Relaxed crystal structures

LiErO2 (I41/amd), relaxed in PBE:
{"group": "I4_1/amd", "origin": 2, "cell": {"a": 4.403, "c": 10.411}, "sites": [["Li", "4a", 0, 0.75, 0.125], ["Er", "4b", 0, 0.25, 0.375], ["O", "8e", 0, 0.25, 0.1545]]}

ErAlO3 (Pnma), relaxed in PBE:
{"group": "Pnma", "cell": {"a": 5.381, "b": 7.4, "c": 5.168}, "sites": [["Er", "4c", 0.0605, 0.25, 0.9847], ["Al", "4b", 0, 0, 0.5], ["O", "4c", 0.4726, 0.25, 0.0938], ["O", "8d", 0.2976, 0.0491, 0.7018]]}

Er2Si2O7 (C2/m), relaxed in PBE:
{"group": "C2/m", "cell": {"a": 6.856, "b": 8.986, "c": 4.773, "beta": 102.07}, "sites": [["Er", "4g", 0, 0.3079, 0], ["Si", "4i", 0.219, 0, 0.4106], ["O", "2c", 0, 0, 0.5], ["O", "4i", 0.3829, 0, 0.7145], ["O", "8j", 0.2354, 0.1503, 0.2192]]}

ErCrO3 (Pnma), relaxed in PBE:
{"group": "Pnma", "cell": {"a": 5.55, "b": 7.536, "c": 5.215}, "sites": [["Er", "4c", 0.0719, 0.25, 0.9794], ["Cr", "4b", 0, 0, 0.5], ["O", "4c", 0.4609, 0.25, 0.113], ["O", "8d", 0.303, 0.0569, 0.691]]}

ErB3O6 (P21), relaxed in PBE:
{"group": "P2_1", "cell": {"a": 9.279, "b": 4.206, "c": 4.466, "beta": 99.31}, "sites": [["Er", "2a", 0.8312, 0, 0.9911], ["B", "2a", 0.9247, 0.4845, 0.5503], ["B", "2a", 0.498, 0.5377, 0.8258], ["B", "2a", 0.65, 0.5142, 0.3838], ["O", "2a", 0.9361, 0.1349, 0.503], ["O", "2a", 0.0817, 1.0192, 0.1286], ["O", "2a", 0.203, 1.115, 0.6507], ["O", "2a", 0.3752, 0.0946, 0.3127], ["O", "2a", 0.465, 0.1818, 0.855], ["O", "2a", 0.6394, 0.1767, 0.3041]]}

LaB3O6 (P21), relaxed in PBE:
{"group": "P2_1", "cell": {"a": 9.5, "b": 4.287, "c": 4.561, "beta": 101.4}, "sites": [["La", "2a", 0.8158, 0, 0.9599], ["B", "2a", 0.926, 0.4685, 0.5508], ["B", "2a", 0.4989, 0.5064, 0.8212], ["B", "2a", 0.6477, 0.4807, 0.3882], ["O", "2a", 0.9431, 0.1257, 0.5074], ["O", "2a", 0.0804, 1.0113, 0.1378], ["O", "2a", 0.2097, 1.0781, 0.6477], ["O", "2a", 0.3772, 0.0529, 0.3117], ["O", "2a", 0.4655, 0.1518, 0.8591], ["O", "2a", 0.6332, 0.1462, 0.3231]]}

ErB3O6 (R3), relaxed in PBE:
{"group": "R3", "cell": {"a": 6.798, "c": 6.137}, "sites": [["Er", "3a", 0, 0, 0], ["B", "9b", 0.1473, 0.4408, 0.2234], ["O", "9b", 0.1098, 0.4045, -0.017], ["O", "9b", 0.4502, 0.2943, 0.9644]]}

ErAl3O6 (C2/c), relaxed in PBE:
{"group": "C2/c", "cell": {"a": 9.905, "b": 8.559, "c": 5.267, "beta": 103.7}, "sites": [["Er", "4e", 0, 0.3165, 0.25], ["Al", "4e", 0, 0.9116, 0.25], ["Al", "8f", 0.2866, 0.101, 0.2152], ["O", "8f", 0.1021, 0.0895, 0.1193], ["O", "8f", 0.3768, 0.269, 0.3521], ["O", "8f", 0.3601, 0.039, 0.9586]]}

ErVO4 (I41/a), relaxed in PBE:
{"group": "I4_1/a", "origin": 2, "cell": {"a": 5.031, "c": 11.193}, "sites": [["V", "4a", 0, 0.25, 0.125], ["Er", "4b", 0, 0.25, 0.625], ["O", "16f", 0.1465, 0.9941, 0.2054]]}

Er2Be6O9 (C2), relaxed in PBE:
{"group": "C2", "cell": {"a": 3.766, "b": 22.796, "c": 3.764, "beta": 89.99}, "sites": [["Er", "2a", 0, 0.5546, 0], ["Er", "2b", 0, 0.9204, 0.5], ["Be", "4c", 0.2318, 0.1524, 0.2588], ["Be", "4c", 0.7448, 0.2375, 0.2497], ["Be", "4c", 0.2404, 0.3226, 0.2327], ["O", "2a", 0, -0.0125, 0], ["O", "2a", 0, 0.111, 0], ["O", "2b", 0, 0.6048, 0.5], ["O", "2a", 0, 0.694, 0], ["O", "2b", 0, 0.1961, 0.5], ["O", "2a", 0, 0.279, 0], ["O", "2b", 0, 0.7809, 0.5], ["O", "2a", 0, 0.8638, 0], ["O", "2b", 0, 0.3702, 0.5]]}
